Relaxed structures from a DFT study of these cases:
- interstitial Cl in TaSi2 (P6222)
- off-center Cl on Ta's site in TaSi2 (P6222)
- Cl on Si's site in TaSi2 (P6222)

They can include metastable forms and reference structures, such as a clean host or a free molecule. Learned potentials proposed many of the starting structures, and made any amorphous part.

A periodic cell (ClSi162Ta81), relaxed in r2SCAN:
244
Lattice="14.3266 0 0 -7.1633 12.4072 0 0 0 19.6811" pbc="T T T"
Si 1.905 0.315 0.573
Si 10.74 3.515 1.048
Si 5.981 0.67 1.091
Si 10.673 0.655 1.104
Ta 3.673 2.102 1.074
Ta 8.362 2.072 1.091
Ta 13.052 2.099 1.099
Si 1.269 3.513 1.077
Si 6.045 3.487 1.091
Si -1.262 4.803 1.088
Si 3.537 4.805 1.089
Si 8.285 4.802 1.084
Ta 1.201 6.208 1.092
Ta 5.958 6.194 1.087
Ta 10.735 6.208 1.082
Si -1.13 7.62 1.087
Si 3.633 7.61 1.094
Si 8.415 7.604 1.087
Si -3.63 8.911 1.079
Si 1.155 8.923 1.091
Si 5.901 8.901 1.086
Ta -1.14 10.331 1.091
Ta 3.58 10.333 1.094
Ta 8.365 10.281 1.054
Si 1.261 11.749 1.094
Si 5.911 11.658 1.111
Si -3.297 11.671 1.167
Cl 0.596 1.032 2.187
Si 11.756 2.98 3.206
Si 4.791 1.309 3.286
Si 9.532 1.312 3.295
Si 7.164 2.831 3.287
Si 2.408 2.856 3.296
Ta 4.776 4.144 3.282
Ta -0.016 4.232 3.3
Ta 9.517 4.178 3.283
Si -2.41 5.514 3.282
Si 2.392 5.465 3.284
Si 7.15 5.461 3.283
Si -0.003 6.979 3.282
Si 4.774 6.952 3.28
Si 9.545 6.966 3.28
Ta -2.387 8.278 3.282
Ta 2.385 8.257 3.286
Ta 7.158 8.266 3.279
Si -4.77 9.57 3.27
Si 0.017 9.576 3.289
Si 4.758 9.56 3.288
Si 7.14 10.948 3.263
Si -2.325 11.058 3.325
Si 2.378 11.089 3.287
Ta -4.708 12.353 3.274
Ta 0.009 12.401 3.292
Ta 4.722 12.385 3.319
Si -0.68 1.807 3.801
Si -6.042 11.776 5.434
Si 3.639 0.659 5.469
Si 8.411 0.666 5.478
Ta 1.189 2.092 5.515
Ta 5.968 2.068 5.473
Ta 10.757 2.072 5.476
Si 3.531 3.491 5.476
Si 8.296 3.481 5.475
Si 1.266 4.802 5.483
Si 6.026 4.792 5.472
Si 10.778 4.809 5.475
Ta -1.202 6.211 5.471
Ta 3.59 6.207 5.474
Ta 8.354 6.205 5.472
Si -3.646 7.628 5.47
Si 1.136 7.622 5.48
Si 5.911 7.607 5.47
Si -1.136 8.932 5.474
Si 3.631 8.921 5.477
Si 8.413 8.923 5.467
Ta 1.186 10.343 5.479
Ta 5.955 10.326 5.479
Ta -3.597 10.353 5.458
Si 3.489 11.748 5.494
Si -1.241 11.763 5.493
Si 13.136 0.519 5.631
Si -1.277 3.56 5.561
Ta 8.352 10.343 7.646
Si 1.125 0.646 7.662
Si 5.908 0.663 7.664
Si 10.682 0.66 7.674
Ta 3.579 2.069 7.657
Ta 8.357 2.072 7.661
Ta 13.118 2.067 7.683
Si 1.251 3.485 7.667
Si 6.027 3.48 7.658
Si 10.797 3.487 7.664
Si -1.251 4.828 7.696
Si 3.521 4.794 7.661
Si 8.296 4.794 7.658
Ta -3.582 6.213 7.659
Ta 1.192 6.21 7.664
Ta 5.965 6.201 7.658
Si -1.138 7.623 7.659
Si 3.634 7.612 7.662
Si 8.414 7.618 7.654
Si -3.639 8.937 7.654
Si 1.135 8.93 7.661
Si 5.905 8.911 7.659
Ta -1.194 10.342 7.66
Ta 3.577 10.335 7.666
Si 6.021 11.691 7.731
Si -3.53 11.755 7.651
Si 1.248 11.755 7.664
Ta 2.387 0 9.842
Ta 7.161 0.002 9.845
Si 0.001 1.309 9.846
Si 4.772 1.314 9.843
Si 9.545 1.315 9.849
Si 2.386 2.823 9.842
Si 7.162 2.827 9.843
Ta 4.774 4.135 9.842
Ta 9.547 4.139 9.846
Si 2.385 5.446 9.845
Si 7.161 5.448 9.842
Si -0.002 6.965 9.847
Si 4.773 6.957 9.844
Si 9.549 6.963 9.84
Ta -2.392 8.276 9.841
Ta 2.385 8.271 9.846
Ta 7.161 8.269 9.842
Si -4.778 9.585 9.835
Si -0.002 9.585 9.844
Si 4.771 9.575 9.85
Si -2.392 11.098 9.839
Si 2.385 11.098 9.848
Ta 11.931 0 9.859
Si 11.934 2.829 9.854
Ta -0.001 4.137 9.851
Si -2.398 5.454 9.854
Si 7.177 11.086 9.861
Si 3.64 0.655 12.024
Si 8.414 0.655 12.03
Si 13.193 0.66 12.026
Ta 1.194 2.067 12.027
Ta 5.97 2.067 12.025
Ta 10.744 2.066 12.033
Si -1.253 3.48 12.031
Si 3.523 3.481 12.024
Si 8.298 3.478 12.028
Si 1.253 4.791 12.03
Si 6.027 4.79 12.025
Si 10.8 4.789 12.032
Ta -1.195 6.203 12.03
Ta 3.581 6.203 12.027
Ta 8.357 6.202 12.024
Si -3.64 7.614 12.025
Si 1.135 7.615 12.03
Si 5.91 7.613 12.025
Si -1.137 8.925 12.026
Si 3.638 8.925 12.03
Si 8.418 8.922 12.021
Ta -3.582 10.338 12.022
Ta 1.192 10.339 12.03
Ta 5.968 10.336 12.027
Si -1.253 11.748 12.022
Si -6.025 11.755 12.029
Si 3.518 11.751 12.034
Si 5.922 0.65 14.201
Si 1.133 0.655 14.209
Si 10.69 0.654 14.22
Ta -1.194 2.067 14.212
Ta 3.583 2.068 14.204
Ta 8.363 2.067 14.213
Si 1.252 3.478 14.213
Si 6.033 3.481 14.207
Si 10.807 3.478 14.216
Si -1.248 4.79 14.212
Si 3.524 4.788 14.209
Si 8.301 4.791 14.21
Ta -3.579 6.203 14.21
Ta 1.194 6.202 14.212
Ta 5.97 6.201 14.209
Si -1.133 7.615 14.212
Si 3.638 7.612 14.211
Si 8.419 7.614 14.207
Si -3.634 8.924 14.205
Si 1.137 8.925 14.213
Si 5.907 8.92 14.205
Ta -5.965 10.333 14.196
Ta -1.189 10.338 14.209
Ta 3.581 10.337 14.213
Si -3.517 11.75 14.201
Si 1.256 11.751 14.214
Si 6.012 11.759 14.194
Si 7.115 11.06 16.323
Ta 7.171 0.004 16.396
Si -0.003 1.297 16.392
Si 4.807 1.331 16.358
Si 9.559 1.317 16.401
Si 2.393 2.826 16.387
Si 7.171 2.826 16.395
Si 11.945 2.82 16.404
Ta 0.003 4.134 16.397
Ta 4.782 4.137 16.39
Ta 9.553 4.137 16.395
Si -2.38 5.448 16.39
Si 2.391 5.446 16.394
Si 7.166 5.448 16.394
Si 0 6.959 16.396
Si 4.775 6.953 16.393
Si 9.556 6.959 16.391
Ta -2.385 8.273 16.394
Ta 2.388 8.266 16.396
Ta 7.162 8.265 16.388
Si -4.769 9.58 16.38
Si 0.004 9.582 16.397
Si 4.765 9.57 16.395
Si -2.379 11.093 16.391
Si 2.391 11.096 16.401
Ta -4.769 12.394 16.372
Ta 4.782 12.404 16.409
Si -6.119 11.636 18.424
Si 3.722 0.674 18.494
Ta 1.218 2.075 18.54
Si 8.429 0.656 18.585
Si 13.219 0.656 18.62
Ta 5.98 2.064 18.583
Ta 10.764 2.061 18.597
Si -1.248 3.481 18.586
Si 3.525 3.498 18.572
Si 8.303 3.482 18.581
Si 1.258 4.804 18.579
Si 6.033 4.794 18.575
Si 10.807 4.806 18.562
Ta -1.193 6.202 18.582
Ta 3.581 6.212 18.581
Ta 8.364 6.199 18.576
Si -3.629 7.617 18.577
Si 1.137 7.615 18.583
Si 5.91 7.605 18.578
Si -1.133 8.925 18.579
Si 3.633 8.922 18.585
Si 8.429 8.896 18.561
Ta 1.197 10.338 18.583
Ta 5.966 10.32 18.576
Ta -3.584 10.352 18.578
Si -1.225 11.738 18.58
Si 3.521 11.748 18.588

A periodic cell (ClSi162Ta81), relaxed in r2SCAN:
244
Lattice="14.3266 0 0 -7.1633 12.4072 0 0 0 19.6811" pbc="T T T"
Si 1.286 3.467 1.046
Si 10.772 3.501 1.013
Si -1.254 4.786 1.031
Si 1.18 0.642 1.058
Si 5.918 0.654 1.083
Si 10.687 0.658 1.076
Ta -1.176 2.067 1.081
Ta 3.596 2.068 1.076
Ta 8.348 2.066 1.072
Si 6.023 3.48 1.082
Si 3.546 4.798 1.072
Si 8.276 4.797 1.07
Ta 1.191 6.213 1.074
Ta 5.965 6.205 1.083
Ta 10.737 6.201 1.081
Si -1.132 7.628 1.078
Si 3.65 7.625 1.084
Si 8.409 7.618 1.078
Si -3.637 8.926 1.084
Si 1.138 8.935 1.085
Si 5.915 8.926 1.085
Ta -5.965 10.333 1.08
Ta -1.19 10.34 1.085
Ta 3.593 10.348 1.086
Si -3.511 11.747 1.081
Si 1.252 11.749 1.082
Si 6.037 11.748 1.084
Si 11.72 2.696 3.099
Ta 0.105 4.276 3.138
Si 0.058 1.154 3.189
Ta 9.53 4.129 3.221
Si -2.334 5.475 3.225
Si 2.451 5.494 3.249
Ta 11.942 0.006 3.282
Si 4.78 1.309 3.266
Si 9.511 1.286 3.264
Si 2.412 2.843 3.251
Si 7.156 2.817 3.264
Ta 4.786 4.137 3.272
Si 7.159 5.445 3.266
Si 0.016 7.013 3.273
Si 4.786 6.974 3.274
Si 9.539 6.988 3.252
Ta -2.382 8.283 3.273
Ta 2.398 8.296 3.269
Ta 7.169 8.273 3.27
Si -4.77 9.588 3.273
Si 0.006 9.603 3.27
Si 4.781 9.585 3.277
Si -2.383 11.088 3.273
Si 2.392 11.087 3.271
Si 7.166 11.056 3.277
Ta -4.76 12.381 3.271
Ta -0.002 12.401 3.271
Cl -0.785 3.098 4.871
Si 10.654 5.102 5.235
Ta 1.224 2.036 5.435
Si 1.317 4.885 5.438
Si 3.671 0.638 5.459
Si 8.407 0.649 5.47
Si 13.159 0.556 5.543
Ta 10.688 2.023 5.465
Ta 5.965 2.071 5.455
Si 3.529 3.479 5.459
Si 8.297 3.479 5.453
Si 6.023 4.793 5.462
Ta 3.607 6.206 5.467
Ta 8.334 6.218 5.46
Ta -1.211 6.278 5.464
Si 1.144 7.636 5.461
Si 5.919 7.617 5.467
Si -3.649 7.665 5.479
Si -1.137 8.95 5.461
Si 3.644 8.927 5.469
Si 8.408 8.933 5.468
Ta -3.582 10.343 5.467
Ta 1.196 10.345 5.465
Ta 5.978 10.32 5.475
Si -6.014 11.734 5.47
Si 3.522 11.732 5.471
Si -1.249 11.756 5.463
Si -2.132 3.95 6.372
Ta 3.57 2.067 7.643
Si 1.208 3.47 7.645
Si 1.119 0.646 7.671
Si 10.67 0.61 7.671
Si 5.904 0.661 7.654
Ta 8.331 2.054 7.658
Si 6.017 3.475 7.651
Si 3.52 4.787 7.654
Si 8.289 4.793 7.661
Ta 1.237 6.244 7.671
Ta 5.961 6.195 7.655
Ta 10.751 6.185 7.67
Si 3.644 7.616 7.659
Si 8.421 7.609 7.66
Si -1.128 7.691 7.658
Si -3.639 8.929 7.668
Si 1.151 8.948 7.658
Si 5.911 8.914 7.662
Ta -5.963 10.329 7.663
Ta 3.573 10.323 7.669
Ta -1.187 10.357 7.656
Si -3.527 11.748 7.658
Si 1.238 11.74 7.664
Si 6.027 11.694 7.689
Ta 13.078 1.99 7.778
Si 10.614 3.263 7.864
Si -1.07 5.159 7.891
Si 4.767 1.311 9.839
Si 2.381 2.819 9.833
Ta 4.77 4.132 9.838
Si 7.147 5.454 9.846
Si 4.774 6.958 9.843
Si 9.55 6.965 9.844
Ta 2.388 8.275 9.849
Ta 7.166 8.268 9.846
Si -4.776 9.581 9.849
Si -0.002 9.594 9.849
Si -2.389 11.094 9.844
Ta -4.776 12.397 9.845
Ta -0.007 12.405 9.848
Ta 11.939 -0.001 9.854
Si 0.012 1.292 9.877
Si 9.53 1.293 9.868
Si 7.153 2.828 9.851
Si 11.947 2.831 9.903
Ta 0.012 4.112 9.896
Ta 9.517 4.165 9.904
Si -2.432 5.45 9.902
Si 2.388 5.436 9.85
Si 0.014 6.991 9.873
Ta -2.389 8.272 9.854
Si 4.778 9.573 9.85
Si 2.385 11.093 9.851
Si 7.169 11.082 9.855
Si 3.637 0.654 12.028
Si 8.403 0.652 12.038
Si 13.188 0.651 12.042
Ta 1.195 2.069 12.037
Ta 5.96 2.065 12.029
Ta 10.734 2.066 12.042
Si 3.522 3.475 12.025
Si 8.276 3.475 12.05
Si 1.262 4.795 12.044
Si 6.019 4.791 12.029
Ta -1.194 6.207 12.039
Ta 3.584 6.203 12.029
Ta 8.354 6.201 12.032
Si -3.643 7.617 12.038
Si 1.145 7.618 12.04
Si 5.91 7.615 12.029
Si -1.135 8.929 12.034
Si 3.64 8.927 12.032
Si 8.415 8.925 12.032
Ta -3.581 10.337 12.03
Ta 1.194 10.339 12.035
Ta 5.968 10.338 12.034
Si -6.026 11.748 12.034
Si 3.52 11.748 12.036
Si -1.257 11.751 12.03
Si -1.255 3.484 12.064
Si 10.795 4.786 12.07
Si 1.137 0.653 14.216
Si 5.91 0.655 14.214
Si 10.686 0.651 14.219
Ta -1.193 2.065 14.222
Ta 3.582 2.066 14.213
Ta 8.355 2.065 14.219
Si 1.254 3.479 14.217
Si 6.026 3.479 14.212
Si 10.801 3.474 14.225
Si -1.249 4.797 14.222
Si 3.525 4.79 14.211
Si 8.295 4.793 14.217
Ta -3.582 6.207 14.223
Ta 1.196 6.205 14.217
Ta 5.969 6.203 14.214
Si -1.135 7.62 14.216
Si 3.641 7.615 14.214
Si 8.415 7.616 14.215
Si -3.64 8.929 14.215
Si 1.136 8.929 14.217
Si 5.911 8.925 14.214
Ta -5.968 10.337 14.216
Ta -1.193 10.341 14.215
Ta 3.583 10.337 14.216
Si 1.252 11.749 14.217
Si 6.029 11.747 14.217
Si -3.523 11.751 14.212
Ta 2.391 -0.001 16.396
Ta 7.164 0 16.397
Ta 11.942 0 16.398
Si 0.002 1.306 16.396
Si 4.778 1.311 16.396
Si 9.551 1.308 16.397
Si 2.392 2.825 16.394
Si 7.161 2.825 16.396
Si 11.94 2.825 16.396
Ta 0.004 4.137 16.397
Ta 4.778 4.136 16.394
Ta 9.549 4.138 16.394
Si -2.382 5.45 16.393
Si 2.394 5.449 16.395
Si 7.162 5.449 16.396
Si 0.006 6.967 16.396
Si 4.779 6.963 16.397
Si 9.551 6.965 16.397
Ta -2.386 8.274 16.397
Ta 2.391 8.274 16.397
Ta 7.165 8.272 16.397
Si -4.773 9.584 16.397
Si 0.001 9.585 16.398
Si 4.779 9.583 16.398
Si -2.386 11.097 16.397
Si 2.39 11.096 16.398
Si 7.163 11.093 16.396
Si 3.647 0.652 18.577
Si 8.418 0.652 18.578
Si 13.195 0.652 18.58
Ta 1.199 2.065 18.569
Ta 5.973 2.066 18.58
Ta 10.744 2.064 18.569
Si -1.246 3.472 18.568
Si 3.529 3.481 18.573
Si 8.297 3.48 18.572
Si 1.257 4.802 18.571
Si 6.029 4.793 18.577
Si 10.804 4.81 18.556
Ta -1.188 6.21 18.571
Ta 3.587 6.209 18.578
Ta 8.359 6.205 18.576
Si -3.636 7.62 18.581
Si 1.141 7.623 18.578
Si 5.913 7.618 18.58
Si -1.135 8.932 18.58
Si 3.643 8.931 18.584
Si 8.419 8.927 18.578
Ta -3.577 10.338 18.579
Ta 1.199 10.338 18.58
Ta 5.972 10.339 18.582
Si -6.026 11.743 18.573
Si 3.528 11.748 18.579
Si -1.248 11.75 18.581

A periodic cell (ClSi162Ta80), relaxed in r2SCAN:
243
Lattice="14.3266 0 0 -7.1633 12.4072 0 0 0 19.6811" pbc="T T T"
Si 10.544 3.501 0.997
Si 1.079 0.707 1.084
Si 5.914 0.666 1.092
Si 10.696 0.677 1.095
Ta 8.306 2.046 1.098
Ta 3.62 2.077 1.092
Si 1.424 3.515 1.054
Si 6.021 3.484 1.096
Si 3.56 4.813 1.087
Si 8.269 4.801 1.1
Ta 1.217 6.215 1.089
Ta 5.974 6.218 1.094
Ta 10.722 6.212 1.09
Si 3.647 7.634 1.093
Si 8.403 7.633 1.094
Si -1.122 7.722 1.058
Si -3.65 8.939 1.088
Si 1.154 8.946 1.092
Si 5.915 8.963 1.102
Ta 3.585 10.349 1.091
Ta -5.981 10.37 1.096
Ta -1.19 10.356 1.092
Si -3.543 11.769 1.085
Si 1.268 11.759 1.095
Si 6.032 11.854 1.11
Si -1.207 5.25 1.202
Cl -1.309 3.023 1.267
Ta -0.026 4.072 3.247
Ta 2.376 0.004 3.277
Ta 11.923 -0.001 3.322
Si -0.049 1.335 3.31
Si 4.773 1.309 3.288
Si 9.543 1.302 3.287
Si 2.381 2.784 3.278
Si 7.159 2.819 3.292
Ta 4.774 4.142 3.287
Ta 9.572 4.108 3.275
Si -2.424 5.416 3.32
Si 2.374 5.426 3.28
Si 7.161 5.443 3.29
Si 0.001 6.981 3.295
Si 4.775 6.964 3.283
Si 9.54 6.963 3.283
Ta -2.394 8.265 3.274
Ta 2.382 8.265 3.284
Ta 7.159 8.273 3.285
Si -4.782 9.587 3.283
Si -0.005 9.586 3.28
Si 4.771 9.59 3.284
Si -2.402 11.099 3.276
Si 2.384 11.093 3.284
Si 7.149 11.089 3.289
Ta -0.01 12.397 3.284
Si 11.921 2.671 3.411
Si 3.63 0.65 5.469
Si 8.394 0.644 5.475
Si 13.188 0.64 5.498
Ta 1.201 2.055 5.491
Ta 5.962 2.063 5.475
Ta 10.707 2.051 5.54
Si -1.256 3.465 5.495
Si 3.521 3.474 5.469
Si 8.302 3.47 5.475
Si 1.24 4.777 5.477
Si 6.026 4.787 5.474
Si 10.786 4.765 5.492
Ta -1.195 6.189 5.465
Ta 3.574 6.197 5.462
Ta 8.361 6.195 5.47
Si -3.636 7.607 5.467
Si 1.137 7.608 5.473
Si 5.909 7.611 5.469
Si -1.146 8.92 5.464
Si 3.637 8.923 5.47
Si 8.416 8.918 5.471
Ta -3.584 10.333 5.466
Ta 1.184 10.33 5.469
Ta 5.966 10.331 5.482
Si -6.032 11.747 5.472
Si -1.258 11.743 5.469
Si 3.512 11.746 5.487
Si 1.131 0.644 7.663
Si 5.905 0.648 7.657
Si 10.677 0.636 7.681
Ta 3.578 2.062 7.657
Ta 8.351 2.06 7.664
Ta 13.129 2.06 7.677
Si 1.251 3.474 7.661
Si 6.026 3.476 7.658
Si 10.806 3.481 7.681
Si -1.254 4.787 7.662
Si 3.521 4.788 7.653
Si 8.295 4.787 7.659
Ta 1.193 6.197 7.655
Ta 5.967 6.198 7.655
Ta 10.744 6.201 7.657
Si -1.138 7.607 7.65
Si 3.635 7.607 7.654
Si 8.413 7.607 7.656
Si -3.643 8.922 7.655
Si 1.131 8.922 7.657
Si 5.91 8.917 7.66
Ta -1.198 10.331 7.653
Ta 3.578 10.326 7.661
Ta 8.353 10.329 7.656
Si -3.528 11.746 7.654
Si 1.245 11.743 7.658
Si 6.025 11.743 7.666
Si 0.003 1.305 9.846
Si 4.775 1.31 9.841
Si 9.548 1.31 9.847
Si 2.39 2.822 9.841
Si 7.161 2.824 9.844
Ta 0 4.134 9.841
Ta 4.775 4.136 9.84
Ta 9.547 4.136 9.845
Si -2.388 5.448 9.842
Si 2.389 5.446 9.839
Si 7.163 5.447 9.842
Si 0 6.959 9.838
Si 4.776 6.958 9.841
Si 9.551 6.958 9.842
Ta -2.388 8.27 9.839
Ta 2.387 8.268 9.84
Ta 7.164 8.268 9.843
Si -4.775 9.58 9.841
Si -0.001 9.58 9.84
Si 4.777 9.579 9.845
Si -2.388 11.093 9.839
Si 2.385 11.092 9.844
Si 7.165 11.089 9.845
Ta -4.774 12.404 9.843
Ta -0.002 12.405 9.843
Ta 4.776 12.401 9.849
Si 11.936 2.822 9.85
Si 3.641 0.656 12.026
Si 8.413 0.655 12.03
Si 13.192 0.651 12.026
Ta 1.196 2.068 12.022
Ta 5.97 2.069 12.027
Ta 10.742 2.069 12.028
Si -1.253 3.485 12.02
Si 3.526 3.483 12.025
Si 8.297 3.483 12.029
Si 1.253 4.794 12.022
Si 6.028 4.793 12.027
Si 10.802 4.797 12.024
Ta -1.193 6.208 12.021
Ta 3.582 6.206 12.025
Ta 8.356 6.207 12.028
Si -3.64 7.618 12.026
Si 1.135 7.618 12.024
Si 5.911 7.618 12.029
Si -1.137 8.929 12.025
Si 3.639 8.929 12.028
Si 8.415 8.93 12.029
Ta -3.581 10.34 12.025
Ta 1.192 10.34 12.027
Ta 5.969 10.339 12.029
Si -6.025 11.751 12.029
Si -1.252 11.753 12.027
Si 3.521 11.751 12.03
Si 1.138 0.662 14.21
Si 5.914 0.659 14.212
Si 10.69 0.656 14.213
Ta -1.187 2.072 14.19
Ta 3.588 2.069 14.209
Ta 8.36 2.071 14.212
Si 1.264 3.482 14.194
Si 6.031 3.483 14.212
Si 10.798 3.487 14.202
Si -1.258 4.796 14.193
Si 3.53 4.798 14.21
Si 8.302 4.798 14.215
Ta -3.585 6.209 14.212
Ta 1.2 6.207 14.206
Ta 5.974 6.207 14.213
Si -1.135 7.618 14.205
Si 3.646 7.621 14.212
Si 8.415 7.621 14.214
Si -3.639 8.932 14.211
Si 1.139 8.929 14.209
Si 5.913 8.933 14.216
Ta -5.966 10.344 14.217
Ta -1.192 10.342 14.21
Ta 3.584 10.343 14.214
Si -3.522 11.753 14.21
Si 1.255 11.753 14.214
Si 6.031 11.755 14.212
Si 11.935 2.823 16.35
Ta 0.017 4.152 16.346
Ta 2.392 0.011 16.393
Ta 7.163 0.006 16.397
Ta 11.944 0.002 16.398
Si -0.005 1.312 16.389
Si 4.781 1.322 16.397
Si 9.548 1.31 16.392
Si 2.396 2.84 16.383
Si 7.168 2.831 16.397
Ta 4.786 4.149 16.396
Ta 9.561 4.149 16.403
Si -2.37 5.453 16.38
Si 2.403 5.462 16.394
Si 7.17 5.459 16.402
Si 0.005 6.97 16.384
Si 4.786 6.973 16.398
Si 9.553 6.968 16.401
Ta -2.386 8.274 16.39
Ta 2.395 8.281 16.395
Ta 7.167 8.288 16.402
Si -4.77 9.589 16.399
Si 0.008 9.59 16.388
Si 4.784 9.601 16.404
Si -2.387 11.103 16.397
Si 2.391 11.1 16.403
Si 7.163 11.113 16.406
Ta 1.222 2.082 18.545
Ta 10.728 2.062 18.538
Si -1.204 3.358 18.452
Si 3.637 0.666 18.585
Si 8.416 0.655 18.589
Si 13.145 0.795 18.645
Ta 5.975 2.078 18.586
Si 3.536 3.495 18.582
Si 8.304 3.488 18.584
Si 1.24 4.804 18.565
Si 6.03 4.808 18.586
Si 10.856 4.79 18.582
Ta -1.179 6.201 18.562
Ta 3.595 6.22 18.579
Ta 8.359 6.215 18.589
Si -3.639 7.626 18.58
Si 1.144 7.62 18.579
Si 5.914 7.641 18.592
Si -1.134 8.946 18.562
Si 3.64 8.942 18.585
Si 8.414 8.946 18.585
Ta -3.581 10.348 18.583
Ta 1.19 10.341 18.584
Ta 5.962 10.377 18.601
Si -6.02 11.773 18.587
Si -1.252 11.758 18.583
Si 3.528 11.768 18.592
